Relaxed point defects in AgAsS (Pnma)

Each is one defect in a periodic cell, named by the atoms that it adds and removes. Nearby atoms may have rearranged, and its site needn't be the most stable one. Unless it was free, the lattice is the bulk crystal's, which may come from another functional.

One interstitial C atom (Ag16As16CS16, charge +2), loosely relaxed in r2SCAN:
49
Lattice="0 7.7264 -6.0476 0 -7.7264 -6.0476 -12.0294 0 0" pbc="T T T"
As -5.677 0.837 -11.316
S -1.929 0.924 -10.855
C -7.313 0.729 -10.369
S -8.55 1.725 -10.246
As -11.985 0.905 -9.872
Ag -3.927 -2.934 -9.402
Ag -3.958 0.895 -9.396
Ag -7.981 -0.726 -8.939
As -0.028 -1.056 -8.244
As -0.146 2.866 -8.23
Ag -8.093 3.56 -8.24
S -4.109 -4.895 -7.792
S -4.057 -1.006 -7.75
S -4.109 2.878 -7.812
S -9.99 -1.026 -7.402
S -10.098 -4.849 -7.336
S -10.215 2.803 -7.183
As -6.11 -4.869 -6.868
As -6.108 -0.946 -6.933
As -6.035 6.616 -6.879
As -6.08 2.882 -6.803
Ag -1.907 -4.878 -6.509
Ag -1.874 -1.025 -6.451
Ag -1.968 6.711 -6.484
Ag -1.993 2.858 -6.438
Ag -10.442 -6.818 -5.82
Ag -10.075 -2.916 -5.677
Ag -9.999 0.777 -5.614
Ag -9.938 4.77 -5.604
As -5.897 -2.89 -5.261
As -5.87 0.906 -5.208
As -5.786 4.774 -5.156
S -1.866 -2.975 -4.813
S -1.869 0.91 -4.8
S -1.864 4.803 -4.794
S -7.917 -2.868 -4.326
S -7.874 0.914 -4.25
S -7.827 4.86 -4.237
As -11.899 -2.965 -3.859
As -11.885 0.886 -3.875
As -11.874 4.781 -3.89
Ag -4.008 -2.979 -3.493
Ag -3.995 0.931 -3.43
Ag -7.953 2.861 -2.657
Ag -7.935 -1.013 -2.58
As -0.067 2.848 -2.256
As -0.098 -1.033 -2.214
S -4.074 -1.047 -1.826
S -10.105 -1.053 -1.276

One interstitial C atom (Ag16As16CS16), loosely relaxed in r2SCAN:
49
Lattice="0 7.7264 -6.0476 0 -7.7264 -6.0476 -12.0294 0 0" pbc="T T T"
As -5.659 0.777 -11.284
S -1.877 0.935 -10.827
C -7.323 0.698 -10.347
As -11.913 0.91 -9.869
Ag -4.034 -3.021 -9.433
Ag -3.924 0.811 -9.385
Ag -7.753 -0.786 -8.905
Ag -8.127 3.336 -8.436
As -0.127 -4.854 -8.284
As -0.044 -1.019 -8.218
As -0.114 2.86 -8.223
S -4.109 2.825 -7.826
S -4.153 -4.893 -7.741
S -4.073 -1.081 -7.739
S -9.979 -1.01 -7.471
S -10.144 -4.775 -7.358
S -10.194 2.808 -7.163
As -6.122 -1.047 -6.882
As -6.121 2.824 -6.886
As -5.981 6.624 -6.854
As -6.196 -4.942 -6.747
Ag -1.981 -4.885 -6.497
Ag -1.987 2.869 -6.45
Ag -1.956 6.74 -6.469
Ag -1.9 -1.026 -6.438
Ag -10.331 -6.762 -5.804
Ag -10.033 -2.805 -5.662
Ag -10.033 0.715 -5.618
Ag -10.03 4.794 -5.573
As -5.912 -2.939 -5.2
As -5.903 0.896 -5.227
As -5.849 4.686 -5.201
S -1.841 -2.974 -4.788
S -1.902 0.92 -4.779
S -1.928 4.814 -4.785
S -8.297 -5.732 -4.65
S -7.91 -2.683 -4.251
S -7.906 0.965 -4.279
S -7.867 4.768 -4.288
As -11.911 0.911 -3.862
As -11.941 4.806 -3.866
As -11.868 -2.948 -3.842
Ag -4.005 -3.012 -3.499
Ag -4.048 0.97 -3.418
Ag -7.935 2.875 -2.577
Ag -7.894 -0.84 -2.47
As -0.093 -1.017 -2.195
S -4.026 -1.069 -1.844
S -10.1 -1.026 -1.255

One interstitial C atom (Ag16As16CS16, charge -2), loosely relaxed in r2SCAN:
49
Lattice="0 7.7264 -6.0476 0 -7.7264 -6.0476 -12.0294 0 0" pbc="T T T"
As -5.901 1.207 -10.973
S -1.986 1.017 -10.65
S -7.998 0.917 -10.073
Ag -3.82 -2.791 -9.869
As -11.931 1.002 -9.864
Ag -4.121 0.739 -9.209
Ag -7.966 -1.114 -8.565
Ag -7.994 2.929 -8.507
S -3.689 -4.762 -8.245
As -0.066 -4.823 -8.204
As -0.075 -0.999 -8.23
As -0.138 2.887 -8.18
S -4.025 -1.295 -7.754
S -4.091 2.855 -7.753
As -5.868 -4.521 -7.596
S -10.021 -4.813 -7.383
S -10.121 -1.09 -7.248
S -10.178 2.889 -7.211
As -6.033 -2 -7.073
As -6.11 2.973 -6.795
Ag -1.942 7.054 -6.488
Ag -2.045 -4.817 -6.377
Ag -1.897 -1.122 -6.412
Ag -1.998 2.809 -6.373
C -5.911 -4.83 -5.743
Ag -10.047 0.876 -5.668
Ag -9.968 4.907 -5.683
Ag -9.98 -6.572 -5.53
Ag -9.985 -3.067 -5.52
As -5.954 0.896 -5.507
As -5.843 5.031 -5.33
S -1.635 4.933 -5.014
As -5.854 -3.182 -4.813
S -1.845 0.862 -4.783
S -1.948 -2.93 -4.613
S -7.912 0.868 -4.415
S -7.843 4.846 -4.374
S -7.983 -2.825 -4.042
As -11.862 0.972 -3.857
As -11.922 -2.925 -3.788
As -11.788 4.839 -3.848
Ag -4.206 1.012 -3.734
Ag -3.995 -2.753 -3.099
Ag -8.048 2.763 -2.827
Ag -7.927 -0.813 -2.496
As -0.064 -0.907 -2.173
S -4.099 -0.665 -1.712
S -10.111 -0.834 -1.189
As -6.102 -0.596 -0.735

One interstitial C atom (Ag16As16CS16, charge -1, atomic moments summing to 0.6 μB), relaxed in r2SCAN:
49
Lattice="0 7.7264 -6.0476 0 -7.7264 -6.0476 -12.0294 0 0" pbc="T T T"
As -5.897 1.184 -10.995
S -1.957 1 -10.675
S -7.962 0.961 -10.1
As -11.918 0.993 -9.855
Ag -3.814 -2.811 -9.82
Ag -4.079 0.8 -9.227
Ag -7.981 -1.07 -8.594
Ag -8.016 2.934 -8.478
S -3.715 -4.822 -8.216
As -0.059 -4.824 -8.224
As -0.055 -0.989 -8.22
As -0.131 2.885 -8.182
S -4.024 -1.247 -7.77
S -4.088 2.873 -7.752
As -5.836 -4.424 -7.599
S -10.033 -4.818 -7.362
S -10.098 -1.052 -7.24
S -10.18 2.879 -7.197
As -6.046 -1.874 -7.067
As -6.103 2.931 -6.8
Ag -1.949 7.014 -6.486
Ag -1.973 -4.857 -6.408
Ag -1.89 -1.126 -6.427
Ag -1.981 2.822 -6.382
C -5.98 -4.824 -5.76
Ag -9.995 4.905 -5.691
Ag -10.007 0.886 -5.625
Ag -9.99 -6.61 -5.534
Ag -10.018 -3.04 -5.542
As -5.938 0.858 -5.459
As -5.847 4.977 -5.299
S -1.653 4.917 -4.986
As -5.963 -3.157 -4.831
S -1.836 0.864 -4.807
S -1.936 -2.952 -4.66
S -7.876 0.916 -4.354
S -7.864 4.872 -4.376
S -8.033 -2.818 -4.019
As -11.863 0.963 -3.861
As -11.925 -2.923 -3.789
As -11.79 4.843 -3.844
Ag -4.154 0.938 -3.713
Ag -4.002 -2.802 -3.187
Ag -8.044 2.847 -2.796
Ag -7.943 -0.803 -2.477
As -0.082 -0.911 -2.179
S -4.1 -0.749 -1.725
S -10.126 -0.843 -1.197
As -6.092 -0.687 -0.74

One interstitial C atom (Ag16As16CS16, charge +1, atomic moments summing to 0.7 μB), loosely relaxed in r2SCAN:
49
Lattice="0 7.7264 -6.0476 0 -7.7264 -6.0476 -12.0294 0 0" pbc="T T T"
As -5.718 0.831 -11.296
S -1.925 0.938 -10.841
C -7.337 0.673 -10.306
S -8.544 1.748 -10.314
As -11.963 0.916 -9.888
Ag -3.963 -2.952 -9.425
Ag -3.976 0.877 -9.414
Ag -7.81 -0.87 -8.874
Ag -8.101 3.533 -8.312
As -0.042 -1.017 -8.235
As -0.119 2.868 -8.23
S -4.116 -4.893 -7.78
S -4.049 -1.025 -7.757
S -4.103 2.857 -7.812
S -9.991 -1.004 -7.436
S -10.12 -4.825 -7.347
S -10.199 2.83 -7.165
As -6.088 -1.003 -6.893
As -6.025 6.619 -6.861
As -6.126 -4.885 -6.843
As -6.096 2.864 -6.843
Ag -1.935 -4.874 -6.503
Ag -1.885 -1.01 -6.452
Ag -1.977 2.874 -6.45
Ag -1.948 6.746 -6.485
Ag -10.386 -6.826 -5.828
Ag -10.077 -2.868 -5.691
Ag -9.996 0.77 -5.618
Ag -10.011 4.815 -5.588
As -5.879 -2.927 -5.225
As -5.875 0.905 -5.209
As -5.808 4.734 -5.174
S -1.857 -2.964 -4.808
S -1.886 0.926 -4.799
S -1.887 4.822 -4.8
S -7.918 -2.81 -4.34
S -7.878 0.923 -4.255
S -7.856 4.787 -4.292
As -11.886 -2.951 -3.859
As -11.896 0.914 -3.883
As -11.907 4.808 -3.87
Ag -3.993 -2.983 -3.478
Ag -4.013 0.934 -3.429
Ag -7.896 -0.999 -2.555
Ag -7.949 2.865 -2.611
As -0.096 2.863 -2.25
As -0.095 -1.016 -2.227
S -4.058 -1.047 -1.811
S -10.097 -1.046 -1.302
